Relaxed structures from a DFT study of these cases:
- tricarbonyl(2,3-dimethylbutadiene)ruthenium adsorbed on a full inhibitor layer of 3-hexyne (bound by hexyne → C6H9* + ½ H2; 2.8 per nm²) on bare TiN(100)
- the reaction Ru(dmbd)(CO)3 → Ru(dmbd)(CO)2* + CO* (Ru(dmbd)(CO)3 = tricarbonyl(2,3-dimethylbutadiene)ruthenium) at a full inhibitor layer of 3-hexyne (bound by hexyne → C6H9* + ½ H2; 2.8 per nm²) on bare TiN(100)
- tricarbonyl(2,3-dimethylbutadiene)ruthenium adsorbed on a full inhibitor layer of 3-hexyne (bound by hexyne → C6H9* + ½ H2; 2.8 per nm²), less one molecule per cell, on bare TiN(100)

They can include metastable forms and reference structures, such as a clean host or a free molecule. Learned potentials proposed many of the starting structures, and made any amorphous part.

A slab (C39H55N80O3RuTi80), relaxed in r2SCAN+rVV10 with the first 80 atoms held:
258
Lattice="13.3585 0 0 0 13.3585 0 0 0 27.5" pbc="T T F"
N 0 0 6
N 6.679 0 6
Ti 4.676 0.668 6
Ti 11.355 0.668 6
N 2.672 1.336 6
N 9.351 1.336 6
Ti 0.668 2.004 6
Ti 7.347 2.004 6
N 5.343 2.672 6
N 12.023 2.672 6
Ti 3.34 3.34 6
Ti 10.019 3.34 6
N 1.336 4.008 6
N 8.015 4.008 6
Ti 6.011 4.676 6
Ti 12.691 4.676 6
N 4.008 5.343 6
N 10.687 5.343 6
Ti 2.004 6.011 6
Ti 8.683 6.011 6
N 0 6.679 6
N 6.679 6.679 6
Ti 4.676 7.347 6
Ti 11.355 7.347 6
N 2.672 8.015 6
N 9.351 8.015 6
Ti 0.668 8.683 6
Ti 7.347 8.683 6
N 5.343 9.351 6
N 12.023 9.351 6
Ti 3.34 10.019 6
Ti 10.019 10.019 6
N 1.336 10.687 6
N 8.015 10.687 6
Ti 6.011 11.355 6
Ti 12.691 11.355 6
N 4.008 12.023 6
N 10.687 12.023 6
Ti 2.004 12.691 6
Ti 8.683 12.691 6
Ti 0 0 8.112
Ti 6.679 0 8.112
N 4.676 0.668 8.112
N 11.355 0.668 8.112
Ti 2.672 1.336 8.112
Ti 9.351 1.336 8.112
N 0.668 2.004 8.112
N 7.347 2.004 8.112
Ti 5.343 2.672 8.112
Ti 12.023 2.672 8.112
N 3.34 3.34 8.112
N 10.019 3.34 8.112
Ti 1.336 4.008 8.112
Ti 8.015 4.008 8.112
N 6.011 4.676 8.112
N 12.691 4.676 8.112
Ti 4.008 5.343 8.112
Ti 10.687 5.343 8.112
N 2.004 6.011 8.112
N 8.683 6.011 8.112
Ti 0 6.679 8.112
Ti 6.679 6.679 8.112
N 4.676 7.347 8.112
N 11.355 7.347 8.112
Ti 2.672 8.015 8.112
Ti 9.351 8.015 8.112
N 0.668 8.683 8.112
N 7.347 8.683 8.112
Ti 5.343 9.351 8.112
Ti 12.023 9.351 8.112
N 3.34 10.019 8.112
N 10.019 10.019 8.112
Ti 1.336 10.687 8.112
Ti 8.015 10.687 8.112
N 6.011 11.355 8.112
N 12.691 11.355 8.112
Ti 4.008 12.023 8.112
Ti 10.687 12.023 8.112
N 2.004 12.691 8.112
N 8.683 12.691 8.112
N 13.349 0.003 10.242
Ti 4.699 0.66 10.216
Ti 11.329 0.698 10.243
N 2.673 1.335 10.233
Ti 0.646 2.004 10.215
Ti 7.375 1.986 10.226
N 5.352 2.676 10.238
Ti 10.042 3.334 10.242
Ti 3.346 3.362 10.216
N 1.334 4.015 10.239
N 8.017 4.009 10.245
Ti 5.99 4.708 10.221
Ti 12.664 4.663 10.219
N 4.005 5.353 10.249
Ti 2.033 6.027 10.245
Ti 8.691 6.016 10.25
N 0.007 6.68 10.24
Ti 11.352 7.325 10.237
N 9.345 8.012 10.243
Ti 0.691 8.71 10.212
Ti 7.318 8.67 10.241
N 12.018 9.349 10.236
Ti 3.346 10 10.246
Ti 9.989 10.019 10.225
N 1.346 10.689 10.242
N 8.015 10.68 10.245
Ti 6.035 11.343 10.243
Ti 12.714 11.353 10.222
N 4.014 12.017 10.243
N 10.686 12.027 10.243
Ti 1.995 12.664 10.22
Ti 8.661 12.704 10.235
N 6.676 13.356 10.245
N 9.35 1.336 10.262
N 12.025 2.668 10.25
N 10.682 5.339 10.26
N 6.679 6.679 10.261
Ti 4.678 7.356 10.262
N 2.674 8.016 10.26
N 5.341 9.353 10.26
Ti 0.002 0.001 12.234
Ti 2.677 1.337 12.207
Ti 5.342 2.672 12.221
Ti 1.336 4.004 12.225
Ti 8.018 4.017 12.23
Ti 13.355 6.682 12.236
Ti 9.36 7.999 12.246
Ti 12.025 9.356 12.216
Ti 4.008 12.022 12.232
Ti 10.69 12.024 12.223
N 4.659 0.68 12.339
N 0.69 1.996 12.331
N 7.335 2.031 12.319
N 6.023 4.652 12.304
N 12.718 4.694 12.295
N 0.634 8.686 12.279
N 7.357 8.658 12.318
N 3.363 10.03 12.33
N 10.035 10.015 12.336
Ti 8.016 10.671 12.333
N 6.009 11.38 12.317
N 8.694 12.661 12.316
Ti 6.672 0.009 12.357
N 11.356 0.659 12.392
Ti 9.328 1.334 12.443
Ti 12.036 2.679 12.382
N 3.333 3.322 12.355
N 9.996 3.322 12.351
Ti 3.995 5.326 12.393
Ti 10.715 5.322 12.392
N 1.996 6.006 12.359
N 8.685 6.002 12.379
Ti 6.638 6.664 12.387
N 4.661 7.375 12.366
N 11.362 7.355 12.392
Ti 2.651 8.038 12.358
Ti 1.331 10.71 12.395
N 12.682 11.359 12.379
N 2.009 12.708 12.362
Ti 5.35 9.375 12.469
C 12.346 2.817 14.643
H 0.887 6.248 14.604
H 8.891 8.282 14.614
C 1.53 10.653 14.632
C 6.433 0.15 14.707
C 7.645 0.419 14.749
C 8.954 0.914 14.726
C 4.1 5.178 14.65
C 5.701 9.649 14.699
H 9.698 0.109 14.792
C 11.646 3.851 14.805
H 9.787 4.665 14.76
C 10.837 4.956 14.776
C 5.169 5.83 14.824
C 6.406 6.406 14.804
H 13.275 7.733 14.823
C 2.031 8.095 14.79
C 1.837 9.433 14.824
C 6.91 10.075 14.785
C 8.226 10.332 14.807
H 4.334 0.272 14.882
H 7.58 4.595 14.912
H 10.211 9.461 14.876
H 0.405 1.28 14.972
H 6.455 7.477 15.004
H 3.019 7.683 14.984
H 8.566 11.352 14.981
H 2.082 4.644 15.094
C 0.842 7.222 15.107
C 9.182 9.208 15.135
H 1.88 12.687 15.084
H 8.497 6.087 15.176
H 11.01 7.102 15.154
H 12.099 0.837 15.293
C 12.83 1.649 15.418
C 7.549 5.592 15.368
H 5.026 12.088 15.359
C 5.181 13.173 15.409
H 3.27 3.432 15.464
C 3.086 4.514 15.515
C 1.354 11.832 15.528
H 0.294 12.12 15.504
H 8.488 2.819 15.658
C 11.129 6.147 15.673
C 9.154 1.968 15.815
H 10.175 2.34 15.821
H 3.927 9.907 15.849
H 4.61 8.318 15.939
C 4.879 9.379 15.934
H 12.143 6.101 16.06
H 0.757 7.003 16.178
H 9.156 8.95 16.199
H 7.461 5.434 16.45
H 10.454 6.152 16.535
H 10.179 12.433 16.592
H 11.965 12.104 16.735
H 8.928 1.569 16.81
C 5.198 0.29 16.863
H 5.345 1.371 16.908
C 13.043 1.934 16.903
H 11.463 8.8 16.907
H 0.439 2.711 17.038
C 3.107 4.981 16.967
H 2.929 6.056 17.027
H 2.894 11.437 16.997
C 1.822 11.635 16.966
C 10.971 11.929 17.133
C 5.569 9.725 17.248
H 12.728 9.949 17.319
H 5.85 10.78 17.279
H 4.259 0.047 17.364
H 0.016 1.036 17.431
H 12.117 2.278 17.366
H 4.082 4.781 17.416
H 6.486 9.142 17.369
H 1.323 10.786 17.437
H 6.016 13.179 17.412
H 8.471 12.199 17.545
H 2.344 4.472 17.56
C 11.77 9.547 17.646
H 1.626 12.522 17.573
C 10.743 10.638 17.725
H 4.918 9.517 18.101
H 8.698 8.505 18.444
C 9.51 10.479 18.423
C 8.641 11.623 18.449
H 11.915 9.029 18.594
C 9.155 9.213 19.144
H 7.774 11.554 19.098
C 10.309 0.733 19.311
O 10.112 1.861 19.316
Ru 10.599 12.201 19.29
H 10.02 8.723 19.589
C 12.455 12.212 19.742
H 8.423 9.41 19.927
O 0.215 12.214 19.994
C 10.06 11.843 21.087
O 9.704 11.601 22.148

A slab (C39H55N80O3RuTi80), relaxed in r2SCAN+rVV10 with the first 80 atoms held:
258
Lattice="13.3585 0 0 0 13.3585 0 0 0 27.5" pbc="T T F"
N 0 0 6
N 6.679 0 6
Ti 4.676 0.668 6
Ti 11.355 0.668 6
N 2.672 1.336 6
N 9.351 1.336 6
Ti 0.668 2.004 6
Ti 7.347 2.004 6
N 5.343 2.672 6
N 12.023 2.672 6
Ti 3.34 3.34 6
Ti 10.019 3.34 6
N 1.336 4.008 6
N 8.015 4.008 6
Ti 6.011 4.676 6
Ti 12.691 4.676 6
N 4.008 5.343 6
N 10.687 5.343 6
Ti 2.004 6.011 6
Ti 8.683 6.011 6
N 0 6.679 6
N 6.679 6.679 6
Ti 4.676 7.347 6
Ti 11.355 7.347 6
N 2.672 8.015 6
N 9.351 8.015 6
Ti 0.668 8.683 6
Ti 7.347 8.683 6
N 5.343 9.351 6
N 12.023 9.351 6
Ti 3.34 10.019 6
Ti 10.019 10.019 6
N 1.336 10.687 6
N 8.015 10.687 6
Ti 6.011 11.355 6
Ti 12.691 11.355 6
N 4.008 12.023 6
N 10.687 12.023 6
Ti 2.004 12.691 6
Ti 8.683 12.691 6
Ti 0 0 8.112
Ti 6.679 0 8.112
N 4.676 0.668 8.112
N 11.355 0.668 8.112
Ti 2.672 1.336 8.112
Ti 9.351 1.336 8.112
N 0.668 2.004 8.112
N 7.347 2.004 8.112
Ti 5.343 2.672 8.112
Ti 12.023 2.672 8.112
N 3.34 3.34 8.112
N 10.019 3.34 8.112
Ti 1.336 4.008 8.112
Ti 8.015 4.008 8.112
N 6.011 4.676 8.112
N 12.691 4.676 8.112
Ti 4.008 5.343 8.112
Ti 10.687 5.343 8.112
N 2.004 6.011 8.112
N 8.683 6.011 8.112
Ti 0 6.679 8.112
Ti 6.679 6.679 8.112
N 4.676 7.347 8.112
N 11.355 7.347 8.112
Ti 2.672 8.015 8.112
Ti 9.351 8.015 8.112
N 0.668 8.683 8.112
N 7.347 8.683 8.112
Ti 5.343 9.351 8.112
Ti 12.023 9.351 8.112
N 3.34 10.019 8.112
N 10.019 10.019 8.112
Ti 1.336 10.687 8.112
Ti 8.015 10.687 8.112
N 6.011 11.355 8.112
N 12.691 11.355 8.112
Ti 4.008 12.023 8.112
Ti 10.687 12.023 8.112
N 2.004 12.691 8.112
N 8.683 12.691 8.112
Ti 4.706 0.654 10.218
N 2.671 1.331 10.242
Ti 0.632 1.982 10.24
Ti 7.358 1.982 10.215
N 5.347 2.674 10.233
Ti 10.053 3.335 10.244
Ti 3.342 3.355 10.214
N 1.334 4.008 10.239
N 8.019 4.007 10.236
Ti 5.991 4.705 10.214
Ti 12.668 4.665 10.21
N 4.003 5.348 10.241
N 10.681 5.344 10.248
Ti 2.034 6.029 10.233
Ti 8.688 6.018 10.242
N 0.005 6.683 10.231
Ti 11.349 7.334 10.233
N 2.67 8.016 10.246
N 9.344 8.02 10.245
Ti 0.674 8.72 10.218
Ti 7.317 8.676 10.238
N 12.017 9.355 10.249
Ti 3.354 9.999 10.23
Ti 10.01 10.032 10.249
N 8.019 10.679 10.249
Ti 6.038 11.351 10.236
N 4.008 12.02 10.242
Ti 1.967 12.671 10.242
N 6.682 13.355 10.245
N 13.347 13.357 10.22
Ti 11.362 0.671 10.294
N 9.359 1.337 10.268
N 12.027 2.664 10.276
N 6.679 6.679 10.255
Ti 4.68 7.35 10.251
N 5.34 9.352 10.256
N 1.343 10.691 10.258
Ti 12.7 11.372 10.275
N 10.685 12.029 10.274
Ti 8.668 12.697 10.25
Ti 2.677 1.34 12.219
Ti 5.343 2.666 12.216
Ti 1.339 4.009 12.227
Ti 8.012 4.025 12.213
Ti 13.354 6.673 12.221
Ti 9.354 8.004 12.248
Ti 4.02 12.031 12.231
N 0.703 2.019 12.338
N 7.333 2.041 12.286
N 3.334 3.321 12.344
N 10.001 3.34 12.34
N 6.025 4.648 12.291
N 12.71 4.707 12.269
N 1.993 5.998 12.35
Ti 2.644 8.005 12.337
N 0.652 8.677 12.273
N 7.34 8.653 12.303
Ti 12.043 9.346 12.302
N 3.371 10.02 12.281
N 10.014 10.005 12.33
Ti 7.975 10.67 12.344
N 6.002 11.378 12.319
Ti 10.653 12.018 12.341
N 8.676 12.684 12.342
Ti 6.684 -0.001 12.429
N 4.669 0.676 12.368
N 11.324 0.696 12.387
Ti 9.336 1.355 12.364
Ti 12.069 2.709 12.437
Ti 4.001 5.322 12.371
Ti 10.695 5.324 12.376
N 8.677 6.006 12.375
Ti 6.642 6.661 12.381
N 11.356 7.34 12.357
N 4.658 7.363 12.355
Ti 1.373 10.7 12.427
N 12.69 11.318 12.356
N 2.039 12.696 12.351
Ti 13.357 13.353 12.353
Ti 5.316 9.353 12.464
C 13.26 13.135 14.431
O 12.233 9.19 14.523
O 10.55 11.971 14.54
C 6.77 0.202 14.635
C 4.113 5.118 14.634
H 0.094 7.226 14.561
H 8.469 8.201 14.61
C 1.907 10.566 14.624
C 12.588 3.185 14.732
C 10.728 5.034 14.737
H 3.132 7.559 14.742
C 2.118 7.962 14.72
H 9.913 9.252 14.652
C 5.509 9.56 14.718
H 8.794 2.726 14.794
C 11.656 4.034 14.787
H 9.707 4.66 14.772
C 5.16 5.8 14.795
C 6.394 6.385 14.778
C 1.981 9.301 14.78
C 6.698 10.033 14.755
C 8.014 10.29 14.762
C 7.817 0.905 14.86
C 8.927 1.654 14.95
H 2.255 4.104 14.949
H 4.113 2.429 14.997
H 7.537 4.557 14.966
H 1.302 5.984 14.951
H 6.427 7.45 15.006
C 8.912 9.106 15.046
H 8.351 11.294 15.001
C 1.017 7.019 15.12
H 10.584 7.178 15.135
H 11.01 1.085 15.234
H 8.463 6.049 15.23
H 2.151 12.633 15.174
H 4.742 0.32 15.251
C 7.507 5.566 15.396
H 3.519 11.597 15.44
H 0.972 2.178 15.458
C 3.187 4.324 15.485
C 2.426 11.641 15.533
H 5.508 12.142 15.543
C 10.958 6.267 15.598
C 12.175 9.664 15.598
C 10.864 11.586 15.605
O 13.17 12.91 15.551
C 5.676 13.222 15.602
C 10.112 1.285 15.816
C 0.008 2.542 15.833
H 12.016 6.41 15.799
C 3.841 3.004 15.887
H 4.586 8.112 15.977
C 4.83 9.177 16.017
H 9.01 8.913 16.117
H 3.867 9.676 16.09
H 12.839 1.661 16.196
H 0.731 7.129 16.173
H 9.894 0.411 16.429
H 2.906 4.887 16.381
H 10.343 2.118 16.485
H 3.168 2.394 16.494
H 4.755 3.186 16.454
H 7.378 5.436 16.478
H 10.456 6.151 16.566
H 0.653 4.435 16.699
C 5.956 0.262 17.046
C 0.202 3.494 17.013
Ru 11.695 10.727 17.022
C 2.052 11.482 17.003
H 6.139 1.335 17.129
H 0.963 11.457 17.123
H 6.596 8.89 17.25
C 5.658 9.453 17.268
H 5.913 10.513 17.349
H 2.442 10.544 17.404
H 6.848 13.106 17.413
H 12.594 3.727 17.464
H 2.448 12.306 17.603
H 5.119 0.003 17.699
H 0.839 3.044 17.78
H 10.443 8.318 17.767
H 5.109 9.164 18.167
C 10.594 9.313 18.172
H 12.535 7.544 18.468
H 9.679 9.779 18.529
H 0.473 8.65 18.925
C 11.845 9.527 18.865
C 11.213 11.892 18.864
H 10.143 11.735 18.952
H 11.53 12.919 19.004
C 12.79 8.386 19.113
C 12.135 10.871 19.237
H 0.91 10.603 19.561
H 0.344 12.277 19.635
C 0.085 11.244 19.868
H 12.717 8.041 20.149
H 13.351 11.167 20.956

A slab (C39H55N80O3RuTi80), relaxed in r2SCAN+rVV10 with the first 80 atoms held:
258
Lattice="13.3585 0 0 0 13.3585 0 0 0 27.5" pbc="T T F"
N 0 0 6
N 6.679 0 6
Ti 4.676 0.668 6
Ti 11.355 0.668 6
N 2.672 1.336 6
N 9.351 1.336 6
Ti 0.668 2.004 6
Ti 7.347 2.004 6
N 5.343 2.672 6
N 12.023 2.672 6
Ti 3.34 3.34 6
Ti 10.019 3.34 6
N 1.336 4.008 6
N 8.015 4.008 6
Ti 6.011 4.676 6
Ti 12.691 4.676 6
N 4.008 5.343 6
N 10.687 5.343 6
Ti 2.004 6.011 6
Ti 8.683 6.011 6
N 0 6.679 6
N 6.679 6.679 6
Ti 4.676 7.347 6
Ti 11.355 7.347 6
N 2.672 8.015 6
N 9.351 8.015 6
Ti 0.668 8.683 6
Ti 7.347 8.683 6
N 5.343 9.351 6
N 12.023 9.351 6
Ti 3.34 10.019 6
Ti 10.019 10.019 6
N 1.336 10.687 6
N 8.015 10.687 6
Ti 6.011 11.355 6
Ti 12.691 11.355 6
N 4.008 12.023 6
N 10.687 12.023 6
Ti 2.004 12.691 6
Ti 8.683 12.691 6
Ti 0 0 8.112
Ti 6.679 0 8.112
N 4.676 0.668 8.112
N 11.355 0.668 8.112
Ti 2.672 1.336 8.112
Ti 9.351 1.336 8.112
N 0.668 2.004 8.112
N 7.347 2.004 8.112
Ti 5.343 2.672 8.112
Ti 12.023 2.672 8.112
N 3.34 3.34 8.112
N 10.019 3.34 8.112
Ti 1.336 4.008 8.112
Ti 8.015 4.008 8.112
N 6.011 4.676 8.112
N 12.691 4.676 8.112
Ti 4.008 5.343 8.112
Ti 10.687 5.343 8.112
N 2.004 6.011 8.112
N 8.683 6.011 8.112
Ti 0 6.679 8.112
Ti 6.679 6.679 8.112
N 4.676 7.347 8.112
N 11.355 7.347 8.112
Ti 2.672 8.015 8.112
Ti 9.351 8.015 8.112
N 0.668 8.683 8.112
N 7.347 8.683 8.112
Ti 5.343 9.351 8.112
Ti 12.023 9.351 8.112
N 3.34 10.019 8.112
N 10.019 10.019 8.112
Ti 1.336 10.687 8.112
Ti 8.015 10.687 8.112
N 6.011 11.355 8.112
N 12.691 11.355 8.112
Ti 4.008 12.023 8.112
Ti 10.687 12.023 8.112
N 2.004 12.691 8.112
N 8.683 12.691 8.112
N 6.676 -0.001 10.241
N 13.349 -0.001 10.22
Ti 4.7 0.656 10.215
N 2.67 1.331 10.241
Ti 0.636 1.979 10.239
Ti 7.361 1.987 10.212
N 5.346 2.676 10.233
Ti 10.048 3.336 10.241
Ti 3.342 3.358 10.214
N 1.332 4.007 10.239
N 8.018 4.01 10.235
Ti 5.991 4.708 10.215
Ti 12.666 4.667 10.214
N 4.005 5.35 10.241
N 10.683 5.342 10.25
Ti 2.035 6.028 10.233
Ti 8.692 6.019 10.239
N 0.007 6.682 10.231
Ti 11.354 7.331 10.236
N 2.672 8.017 10.246
N 9.345 8.018 10.25
Ti 0.672 8.716 10.222
Ti 7.318 8.682 10.247
Ti 3.355 9.998 10.237
Ti 10.005 10.02 10.244
Ti 6.039 11.347 10.238
N 4.008 12.019 10.244
Ti 1.968 12.671 10.239
Ti 8.657 12.699 10.239
Ti 11.36 0.68 10.277
N 9.356 1.337 10.259
N 12.027 2.666 10.268
N 6.683 6.681 10.259
Ti 4.684 7.351 10.253
N 5.342 9.352 10.258
N 12.017 9.352 10.256
N 1.346 10.688 10.255
N 8.019 10.681 10.251
Ti 12.715 11.366 10.268
N 10.683 12.027 10.258
Ti 2.672 1.337 12.219
Ti 5.34 2.674 12.215
Ti 1.339 4.005 12.223
Ti 8.016 4.023 12.213
Ti 0 6.672 12.226
Ti 9.355 8.008 12.246
Ti 4.014 12.026 12.231
Ti 10.661 12.023 12.246
N 4.659 0.68 12.348
N 7.331 2.043 12.279
N 9.998 3.333 12.331
N 6.026 4.652 12.294
N 12.714 4.697 12.284
N 1.998 5.997 12.341
Ti 2.656 8.015 12.329
N 0.648 8.677 12.283
N 7.356 8.66 12.335
Ti 12.03 9.349 12.305
N 3.373 10.019 12.299
N 12.678 11.314 12.348
N 6.002 11.383 12.321
Ti 13.352 13.335 12.345
Ti 6.667 0.016 12.387
N 11.317 0.682 12.373
Ti 9.32 1.342 12.378
N 0.694 2.009 12.353
Ti 12.05 2.689 12.386
N 3.332 3.322 12.351
Ti 4 5.324 12.377
Ti 10.701 5.329 12.398
N 8.684 6.006 12.372
Ti 6.644 6.663 12.378
N 11.356 7.339 12.373
N 4.664 7.365 12.356
N 10.018 10.013 12.36
Ti 1.371 10.697 12.422
Ti 7.988 10.685 12.356
N 2.036 12.696 12.36
N 8.684 12.685 12.35
Ti 5.338 9.353 12.47
C 12.937 12.781 14.337
H 0.096 7.237 14.433
C 6.611 0.283 14.621
C 4.127 5.172 14.626
C 1.815 10.548 14.639
H 9.747 4.532 14.725
C 10.763 4.921 14.676
C 2.117 7.949 14.723
O 12.15 9.237 14.713
C 5.594 9.559 14.717
C 7.711 0.884 14.827
C 8.952 1.431 14.84
C 12.594 3.038 14.8
C 11.686 3.891 14.81
C 5.192 5.831 14.813
C 6.435 6.38 14.812
H 3.128 7.545 14.792
C 1.955 9.284 14.784
C 6.753 10.104 14.784
C 8.006 10.58 14.832
H 9.01 2.517 14.93
H 7.524 4.51 14.907
H 1.274 5.966 14.858
H 9.038 8.681 14.913
H 2.298 4.113 14.973
C 0.991 7.001 15.03
H 6.521 7.446 15.025
H 10.086 10.1 15.043
H 8.13 11.653 14.97
H 4.562 0.318 15.136
H 11.041 1.023 15.101
H 4.251 2.535 15.146
H 8.513 5.97 15.124
H 1.056 2.011 15.194
C 7.554 5.516 15.348
H 10.419 6.997 15.25
C 9.121 9.694 15.327
H 5.347 12.132 15.347
O 12.524 12.296 15.292
H 1.727 12.585 15.336
H 10.006 12.961 15.299
C 10.089 0.675 15.49
C 3.211 4.397 15.511
C 5.488 13.209 15.497
C 10.96 6.115 15.6
C 0.105 2.242 15.691
H 12.009 6.392 15.663
C 2.101 11.61 15.656
H 3.193 11.719 15.7
H 12.997 1.277 15.898
C 12.381 9.328 15.853
C 3.907 3.129 15.999
H 4.583 8.173 15.979
C 4.852 9.233 15.995
H 3.898 9.762 16.002
H 0.644 7.099 16.06
H 2.891 5.001 16.369
H 7.489 5.377 16.434
H 9.097 9.593 16.418
H 10.098 0.806 16.577
H 3.238 2.507 16.599
H 4.784 3.381 16.597
H 10.611 5.891 16.615
H 0.81 3.928 16.869
C 5.691 0.144 16.98
C 0.347 2.953 17.023
H 5.824 1.214 17.148
H 0.492 11.314 17.053
C 1.608 11.273 17.059
H 6.553 8.949 17.311
C 5.628 9.531 17.273
H 5.903 10.587 17.334
H 6.585 12.995 17.348
H 1.984 10.296 17.361
H 12.756 3.111 17.54
H 4.836 13.164 17.571
H 0.997 2.359 17.67
H 12.952 5.991 17.677
Ru 12.703 9.733 17.656
C 11.355 11.03 17.731
H 1.911 12.01 17.807
O 10.435 11.702 17.893
H 11.068 7.502 17.978
H 1.245 6.466 18.109
H 5.035 9.282 18.157
C 0.207 6.465 18.441
H 2.417 8.208 18.589
C 11.647 8.182 18.593
C 13.045 7.826 18.786
H 0.153 5.828 19.332
H 11.078 8.57 19.435
C 0.49 8.826 19.38
C 1.981 8.674 19.475
H 2.459 9.64 19.63
C 13.21 10.046 19.779
H 0.501 10.863 20.076
H 2.232 8.044 20.334
H 12.271 10.009 20.319
